Relaxed structures from a DFT study of Sb on Zr's site in HfZrO4 (P21)

They can include metastable forms and reference structures, such as a clean host or a free molecule. Learned potentials proposed many of the starting structures, and made any amorphous part.

A periodic cell (Hf16O64SbZr15, charge +1), relaxed in HSE06:
96
Lattice="-0.0046 0 10.5321 10.0993 0 5.2652 -0.0023 10.1551 5.266" pbc="T T T"
O 2.204 0.742 1.909
Sb 1.238 2.424 2.327
O 2.697 3.228 3.331
O 0.228 1.41 3.717
O 5.233 1.26 3.835
O 0.17 6.375 3.851
O 0.049 3.91 4.218
O 2.875 0.717 4.543
O 7.908 0.737 4.533
O 2.842 5.821 4.543
Hf 3.841 2.506 5.119
Hf 1.167 5.085 5.456
O 2.201 3.296 5.999
O 7.273 3.309 5.986
O 2.211 8.379 5.982
O 9.995 1.291 6.416
O 4.872 1.269 6.456
O 4.869 6.34 6.457
O 4.874 3.801 6.696
O 2.205 0.737 7.176
O 7.256 0.758 7.153
O 2.184 5.838 7.203
O 7.219 5.799 7.18
Zr 1.188 2.532 7.741
Zr 6.237 2.557 7.733
Zr 1.181 7.629 7.73
Zr 6.246 7.591 7.731
Zr 8.905 0.005 8.042
Zr 3.856 5.076 8.063
Zr 8.91 5.078 8.116
Zr 3.914 10.121 8.068
O 2.847 3.282 8.644
O 7.883 3.284 8.634
O 2.866 8.349 8.619
O 7.914 8.359 8.611
O 0.157 1.26 9.063
O 5.246 1.264 9.103
O 5.207 6.344 9.11
O 0.183 6.367 9.124
O 5.225 3.808 9.334
O 0.177 8.946 9.322
O 5.232 8.881 9.331
O 0.128 3.815 9.408
O 2.863 0.737 9.805
O 7.953 0.735 9.799
O 2.846 5.806 9.839
O 7.873 5.859 9.818
Hf 3.904 2.515 10.344
Hf 8.903 2.565 10.389
Hf 3.871 7.603 10.361
Hf 8.915 7.623 10.364
Hf 1.173 5.079 10.71
Hf 6.215 5.082 10.702
Hf 1.216 10.133 10.704
Hf 6.226 10.144 10.695
O 2.175 3.207 11.248
O 2.199 8.356 11.248
O 7.228 3.306 11.259
O 7.245 8.371 11.253
O 4.879 1.255 11.722
O 9.952 1.262 11.671
O 4.854 6.343 11.746
O 9.904 6.359 11.745
O 9.927 8.906 11.933
O 4.832 3.797 11.954
O 9.924 3.8 12.038
O 4.877 8.881 11.95
O 7.246 0.76 12.425
O 2.177 5.809 12.442
O 7.222 5.812 12.451
Zr 6.207 2.542 12.99
Zr 1.18 7.603 13.004
Zr 6.239 7.613 13.004
Zr 3.848 5.096 13.325
Zr 3.879 10.143 13.325
Zr 8.902 5.093 13.352
O 7.864 3.29 13.897
O 2.858 8.35 13.883
O 7.924 8.365 13.876
O 5.214 6.339 14.369
O 5.123 3.798 14.598
O 0.174 8.888 14.576
O 5.234 8.88 14.596
O 7.879 5.851 15.081
Hf 8.874 2.505 15.594
Hf 3.873 7.604 15.628
Hf 8.928 7.621 15.628
Hf 1.187 10.112 15.895
Hf 6.212 5.067 15.964
Hf 6.254 10.143 15.955
O 7.264 8.373 16.516
O 9.894 6.308 16.996
O 4.893 8.872 17.217
O 9.932 8.864 17.212
O 10.038 3.76 17.388
Zr 8.908 10.14 18.556

A periodic cell (Hf16O64SbZr15, net moment 1 μB), relaxed in HSE06:
96
Lattice="-0.0046 0 10.5321 10.0993 0 5.2652 -0.0023 10.1551 5.266" pbc="T T T"
O 2.191 0.702 1.926
Sb 1.266 2.459 2.412
O 2.931 3.213 3.33
O 0.188 1.28 3.876
O 5.251 1.274 3.871
O 0.179 6.377 3.861
O 0.09 3.888 4.153
O 2.875 0.724 4.567
O 7.924 0.731 4.574
O 2.857 5.807 4.563
Hf 3.875 2.532 5.123
Hf 1.182 0.009 5.449
Hf 6.237 0.004 5.449
Hf 1.16 5.093 5.449
O 2.184 3.278 5.971
O 7.211 3.257 5.967
O 2.189 8.354 5.978
O 4.862 1.268 6.49
O 9.932 1.273 6.47
O 4.86 6.351 6.479
O 4.859 3.815 6.69
O 2.176 0.724 7.198
O 7.225 0.721 7.2
O 2.166 5.808 7.208
O 7.215 5.788 7.2
Zr 1.18 2.553 7.743
Zr 6.232 2.552 7.738
Zr 1.18 7.631 7.743
Zr 6.243 7.608 7.744
Zr 3.867 0.002 8.072
Zr 8.912 0.006 8.076
Zr 3.857 5.087 8.075
Zr 8.925 5.075 8.084
Zr 3.907 10.148 8.096
O 2.88 3.259 8.621
O 7.913 3.254 8.613
O 2.88 8.337 8.615
O 7.924 8.351 8.611
O 0.177 1.282 9.121
O 5.23 1.276 9.131
O 0.173 6.362 9.131
O 5.215 6.355 9.125
O 0.189 3.821 9.32
O 5.24 3.817 9.327
O 0.189 8.898 9.33
O 5.239 8.889 9.339
O 2.862 0.732 9.832
O 7.915 0.73 9.833
O 2.852 5.807 9.841
O 7.885 5.846 9.828
Hf 3.895 2.535 10.357
Hf 8.915 2.558 10.382
Hf 3.865 7.615 10.373
Hf 8.913 7.624 10.364
Hf 6.232 0 10.714
Hf 1.146 5.093 10.709
Hf 6.221 5.09 10.708
O 2.172 3.248 11.229
O 2.186 8.352 11.247
O 7.232 3.292 11.254
O 7.237 8.357 11.252
O 4.858 1.273 11.756
O 9.912 1.285 11.75
O 4.853 6.355 11.752
O 9.898 6.362 11.753
O 4.86 3.819 11.943
O 9.921 8.899 11.948
O 9.92 3.82 11.986
O 4.87 8.89 11.959
O 7.22 0.737 12.463
O 2.16 5.785 12.465
O 7.212 5.801 12.467
Zr 6.222 2.557 13.007
Zr 1.176 7.626 13.003
Zr 6.23 7.624 13.009
Zr 8.91 0.019 13.334
Zr 3.862 5.096 13.333
Zr 8.911 5.092 13.34
O 7.914 3.269 13.886
O 2.873 8.335 13.882
O 7.926 8.341 13.881
O 5.222 6.357 14.391
O 5.219 3.818 14.596
O 0.18 8.897 14.585
O 5.234 8.892 14.603
O 7.903 5.822 15.103
Hf 8.916 2.56 15.63
Hf 3.869 7.613 15.636
Hf 8.921 7.629 15.638
Hf 1.168 10.139 15.938
Hf 6.222 5.077 15.976
O 7.239 8.357 16.516
O 9.91 6.376 17.018
O 9.851 3.853 17.16
O 4.875 8.886 17.227
O 9.919 8.906 17.217

A periodic cell (Hf16O64SbZr15, charge -1), relaxed in HSE06:
96
Lattice="-0.0046 0 10.5321 10.0993 0 5.2652 -0.0023 10.1551 5.266" pbc="T T T"
O 2.202 0.649 1.906
Sb 1.33 2.482 2.456
O 3.074 3.232 3.327
O 5.253 1.277 3.878
O 0.187 6.383 3.859
O 0.123 1.204 3.974
O 0.027 3.928 4.205
O 2.86 0.744 4.558
O 7.904 0.723 4.56
O 2.866 5.797 4.569
Hf 3.901 2.552 5.119
Hf 1.157 0.02 5.45
Hf 6.238 0.007 5.455
Hf 1.157 5.094 5.454
O 2.179 3.269 5.944
O 7.185 3.226 5.961
O 2.173 8.322 5.966
O 9.867 1.221 6.444
O 4.855 1.264 6.493
O 4.862 6.351 6.481
O 4.859 3.819 6.685
O 2.168 0.716 7.195
O 7.21 0.703 7.209
O 2.165 5.797 7.212
O 7.218 5.788 7.208
Zr 6.235 2.542 7.737
Zr 1.182 2.554 7.746
Zr 1.182 7.625 7.745
Zr 6.244 7.61 7.746
Zr 3.858 0.005 8.075
Zr 8.924 0.017 8.085
Zr 3.862 5.09 8.074
Zr 8.936 5.062 8.074
Zr 3.902 10.151 8.102
O 7.913 3.242 8.603
O 2.907 3.251 8.585
O 2.884 8.334 8.612
O 7.923 8.349 8.607
O 0.181 1.285 9.132
O 5.217 1.274 9.126
O 0.169 6.349 9.127
O 5.217 6.358 9.124
O 0.222 3.812 9.295
O 5.249 3.824 9.324
O 0.199 8.865 9.328
O 5.24 8.889 9.342
O 2.847 0.741 9.827
O 7.86 0.734 9.83
O 2.85 5.819 9.829
O 7.88 5.861 9.823
Hf 3.897 2.544 10.35
Hf 8.914 2.539 10.387
Hf 3.86 7.614 10.372
Hf 8.916 7.622 10.361
Hf 6.212 0.002 10.716
Hf 1.135 5.089 10.711
Hf 6.231 5.093 10.706
O 2.213 3.3 11.179
O 2.186 8.352 11.245
O 7.236 8.352 11.249
O 7.24 3.299 11.26
O 4.865 6.36 11.743
O 4.851 1.283 11.76
O 9.893 1.292 11.792
O 9.893 6.355 11.752
O 4.885 3.829 11.937
O 9.933 3.818 11.998
O 4.866 8.889 11.961
O 9.919 8.878 11.958
O 7.206 0.73 12.464
O 2.169 5.784 12.471
O 7.217 5.805 12.472
Zr 6.23 2.563 13.014
Zr 1.17 7.636 12.998
Zr 6.233 7.63 13.011
Zr 8.906 0.033 13.346
Zr 3.881 5.096 13.339
Zr 8.918 5.08 13.337
O 7.937 3.258 13.881
O 2.874 8.333 13.882
O 7.924 8.34 13.884
O 5.23 6.366 14.395
O 5.297 3.831 14.598
O 0.175 8.902 14.584
O 5.227 8.894 14.605
O 7.909 5.819 15.106
Hf 8.931 2.565 15.646
Hf 3.864 7.609 15.637
Hf 8.92 7.625 15.637
Hf 6.236 5.077 15.985
Hf 1.15 10.144 15.958
O 7.229 8.348 16.513
O 9.927 6.413 17.024
O 9.741 3.934 17.052
O 4.864 8.884 17.231
O 9.91 8.922 17.213

A periodic cell (Hf16O64SbZr15, charge +1), relaxed in DD-RSH-CAM:
96
Lattice="-0.0046 0 10.5321 10.0993 0 5.2652 -0.0023 10.1551 5.266" pbc="T T T"
O 2.221 0.75 1.898
Sb 1.25 2.412 2.308
O 2.671 3.232 3.333
O 0.212 1.431 3.682
O 5.22 1.253 3.818
O 0.155 6.38 3.839
O -0.002 3.94 4.266
O 2.868 0.718 4.535
O 7.891 0.745 4.514
O 2.828 5.83 4.53
Hf 3.833 2.491 5.119
Hf 1.17 5.078 5.46
O 2.215 3.308 6.008
O 7.289 3.321 5.997
O 2.227 8.387 5.993
O 4.883 1.262 6.443
O 10.024 1.299 6.386
O 4.878 6.334 6.444
O 4.892 3.798 6.713
O 7.28 0.776 7.136
O 2.224 0.749 7.165
O 7.231 5.811 7.173
O 2.197 5.855 7.196
Zr 1.197 2.519 7.742
Zr 6.243 2.549 7.736
Zr 1.184 7.625 7.735
Zr 6.252 7.578 7.736
Zr 8.905 0.002 8.041
Zr 3.851 5.066 8.058
Zr 8.907 5.069 8.12
Zr 3.912 10.109 8.066
O 2.837 3.293 8.65
O 7.864 3.3 8.646
O 2.854 8.359 8.629
O 7.901 8.373 8.62
O 0.141 1.256 9.038
O 5.235 1.259 9.086
O 5.19 6.338 9.096
O 0.169 6.368 9.112
O 5.215 3.801 9.345
O 0.168 8.95 9.335
O 5.222 8.873 9.344
O 0.111 3.812 9.432
O 2.851 0.749 9.789
O 7.94 0.746 9.783
O 2.832 5.814 9.83
O 7.852 5.88 9.804
Hf 3.904 2.504 10.343
Hf 8.897 2.558 10.394
Hf 3.867 7.591 10.364
Hf 8.911 7.615 10.366
Hf 1.174 5.074 10.714
Hf 6.219 5.074 10.699
Hf 1.227 10.119 10.707
Hf 6.23 10.134 10.693
O 2.183 3.208 11.25
O 7.24 3.319 11.273
O 2.214 8.363 11.264
O 7.26 8.384 11.267
O 4.89 1.246 11.706
O 9.967 1.255 11.652
O 4.862 6.333 11.735
O 9.913 6.357 11.738
O 9.943 8.909 11.946
O 4.841 3.788 11.967
O 4.893 8.874 11.967
O 9.941 3.794 12.071
O 7.261 0.776 12.41
O 2.189 5.817 12.435
O 7.235 5.826 12.441
Zr 6.208 2.531 12.991
Zr 1.183 7.593 13.012
Zr 6.245 7.603 13.012
Zr 3.845 5.085 13.322
Zr 3.879 10.133 13.319
Zr 8.898 5.086 13.352
O 7.844 3.305 13.906
O 2.843 8.365 13.895
O 7.912 8.383 13.886
O 5.198 6.333 14.353
O 5.106 3.793 14.613
O 0.163 8.885 14.586
O 5.225 8.872 14.609
O 7.863 5.869 15.068
Hf 8.861 2.493 15.588
Hf 3.871 7.592 15.629
Hf 8.926 7.614 15.63
Hf 1.195 10.097 15.886
Hf 6.216 5.06 15.962
Hf 6.259 10.132 15.951
O 7.282 8.389 16.531
O 9.902 6.303 16.987
O 4.91 8.865 17.235
O 9.948 8.858 17.227
O 10.064 3.763 17.424
Zr 8.902 10.129 18.547

A periodic cell (Hf16O64SbZr15, net moment 1 μB), relaxed in DD-RSH-CAM:
96
Lattice="-0.0046 0 10.5321 10.0993 0 5.2652 -0.0023 10.1551 5.266" pbc="T T T"
O 2.219 0.731 1.907
Sb 1.283 2.437 2.39
O 2.904 3.23 3.341
O 0.176 1.273 3.849
O 5.235 1.263 3.848
O 0.157 6.375 3.836
O 0.042 3.909 4.199
O 2.836 5.825 4.545
O 2.863 0.738 4.554
O 7.904 0.754 4.556
Hf 3.866 2.521 5.122
Hf 1.186 0 5.444
Hf 1.162 5.079 5.45
O 2.202 3.298 5.987
O 7.229 3.278 5.984
O 2.21 8.374 5.994
O 9.963 1.266 6.442
O 4.881 1.26 6.466
O 4.878 6.341 6.457
O 4.875 3.805 6.712
O 2.201 0.747 7.18
O 7.253 0.747 7.182
O 2.188 5.834 7.193
O 7.239 5.812 7.183
Zr 1.185 2.539 7.747
Zr 6.236 2.537 7.739
Zr 1.184 7.619 7.747
Zr 6.248 7.591 7.747
Zr 3.852 5.073 8.07
Zr 8.923 5.056 8.086
Zr 3.906 10.13 8.096
O 2.859 3.281 8.637
O 7.883 3.279 8.632
O 2.858 8.36 8.632
O 7.899 8.377 8.629
O 0.162 1.273 9.097
O 5.212 1.268 9.106
O 5.196 6.347 9.102
O 0.158 6.352 9.11
O 0.172 3.811 9.344
O 5.221 3.808 9.348
O 0.172 8.889 9.352
O 5.22 8.882 9.363
O 2.842 0.751 9.815
O 7.894 0.75 9.816
O 2.832 5.825 9.826
O 7.858 5.872 9.81
Hf 3.892 2.518 10.357
Hf 8.91 2.545 10.385
Hf 3.858 7.6 10.375
Hf 8.909 7.61 10.366
Hf 1.148 5.08 10.708
Hf 6.225 5.075 10.705
Hf 6.243 10.148 10.714
O 2.186 3.256 11.246
O 7.252 3.312 11.273
O 2.206 8.373 11.264
O 7.258 8.377 11.269
O 4.879 1.263 11.734
O 9.931 1.278 11.729
O 4.871 6.345 11.732
O 9.914 6.356 11.735
O 4.873 3.807 11.966
O 9.939 3.812 12.019
O 4.888 8.88 11.982
O 9.941 8.894 11.971
O 7.242 0.761 12.445
O 2.183 5.806 12.447
O 7.233 5.825 12.45
Zr 6.227 2.544 13.012
Zr 1.178 7.611 13.005
Zr 6.237 7.612 13.014
Zr 8.907 0.008 13.329
Zr 3.858 5.08 13.332
Zr 8.906 5.079 13.339
Zr 3.862 10.143 13.333
Zr 8.909 10.151 13.341
O 7.893 3.293 13.906
O 2.849 8.36 13.9
O 7.905 8.367 13.898
O 5.204 6.348 14.366
O 5.204 3.809 14.617
O 0.161 8.89 14.605
O 5.215 8.882 14.626
O 7.883 5.843 15.087
Hf 8.912 2.549 15.637
Hf 3.863 7.597 15.639
Hf 8.916 7.616 15.64
Hf 1.174 10.119 15.931
Hf 6.226 5.063 15.975
Hf 6.234 10.139 15.977
O 7.26 8.376 16.534
O 9.93 6.372 16.994
O 9.864 3.846 17.177
O 9.937 8.899 17.24
O 4.895 8.877 17.254

A periodic cell (Hf16O64SbZr15, charge -1), relaxed in DD-RSH-CAM:
96
Lattice="-0.0046 0 10.5321 10.0993 0 5.2652 -0.0023 10.1551 5.266" pbc="T T T"
O 2.238 0.701 1.89
Sb 1.385 2.467 2.438
O 3.066 3.241 3.329
O 0.167 6.378 3.832
O 5.239 1.266 3.858
O 0.102 1.174 3.974
O 7.885 0.746 4.544
O 2.84 0.764 4.537
O 2.846 5.812 4.547
Hf 3.896 2.54 5.119
Hf 1.153 0.013 5.447
Hf 1.159 5.077 5.454
O 7.192 3.237 5.974
O 2.193 3.285 5.953
O 2.195 8.348 5.988
O 9.891 1.215 6.424
O 4.872 1.254 6.469
O 4.879 6.341 6.46
O 4.867 3.806 6.704
O 2.188 0.741 7.178
O 7.233 0.728 7.195
O 2.186 5.822 7.195
O 7.246 5.81 7.194
Zr 6.236 2.525 7.738
Zr 1.187 2.545 7.756
Zr 1.184 7.614 7.754
Zr 6.253 7.591 7.753
Zr 8.925 0.009 8.082
Zr 8.935 5.038 8.074
Zr 3.856 5.078 8.068
Zr 3.91 10.135 8.106
O 2.887 3.275 8.604
O 7.888 3.265 8.615
O 2.865 8.361 8.626
O 7.901 8.377 8.625
O 0.169 1.273 9.115
O 5.19 1.266 9.101
O 0.155 6.328 9.106
O 5.198 6.348 9.1
O 0.216 3.797 9.308
O 5.232 3.814 9.344
O 0.185 8.841 9.347
O 5.22 8.884 9.368
O 10.084 3.935 9.502
O 2.827 0.758 9.811
O 7.825 0.761 9.809
O 2.828 5.837 9.811
O 7.854 5.884 9.805
Hf 3.894 2.526 10.345
Hf 8.906 2.521 10.388
Hf 3.852 7.6 10.373
Hf 8.911 7.607 10.363
Hf 1.133 5.078 10.705
Hf 6.233 5.079 10.705
Hf 6.246 10.149 10.723
O 2.222 3.299 11.214
O 7.261 3.316 11.278
O 2.207 8.373 11.261
O 7.259 8.372 11.269
O 4.871 1.275 11.739
O 9.911 6.349 11.733
O 4.88 6.353 11.724
O 9.907 1.293 11.785
O 4.899 3.821 11.958
O 9.954 3.812 12.024
O 4.884 8.877 11.99
O 9.941 8.871 11.984
O 7.23 0.758 12.451
O 2.187 5.804 12.453
O 7.235 5.828 12.457
Zr 6.233 2.554 13.021
Zr 1.172 7.625 13
Zr 6.239 7.62 13.017
Zr 8.902 0.027 13.344
Zr 3.879 5.087 13.328
Zr 8.914 5.067 13.33
Zr 3.847 10.145 13.332
O 7.922 3.283 13.895
O 2.85 8.355 13.899
O 7.904 8.367 13.899
O 5.212 6.357 14.369
O 5.284 3.824 14.615
O 0.156 8.896 14.607
O 5.204 8.887 14.631
O 7.893 5.833 15.091
Hf 8.928 2.558 15.65
Hf 3.856 7.592 15.639
Hf 8.913 7.611 15.638
Hf 6.244 5.06 15.984
Hf 1.152 10.13 15.953
Hf 6.213 10.141 15.983
O 7.25 8.367 16.532
O 9.728 3.942 17.041
O 9.958 6.419 16.997
O 9.926 8.921 17.237
O 4.885 8.871 17.263
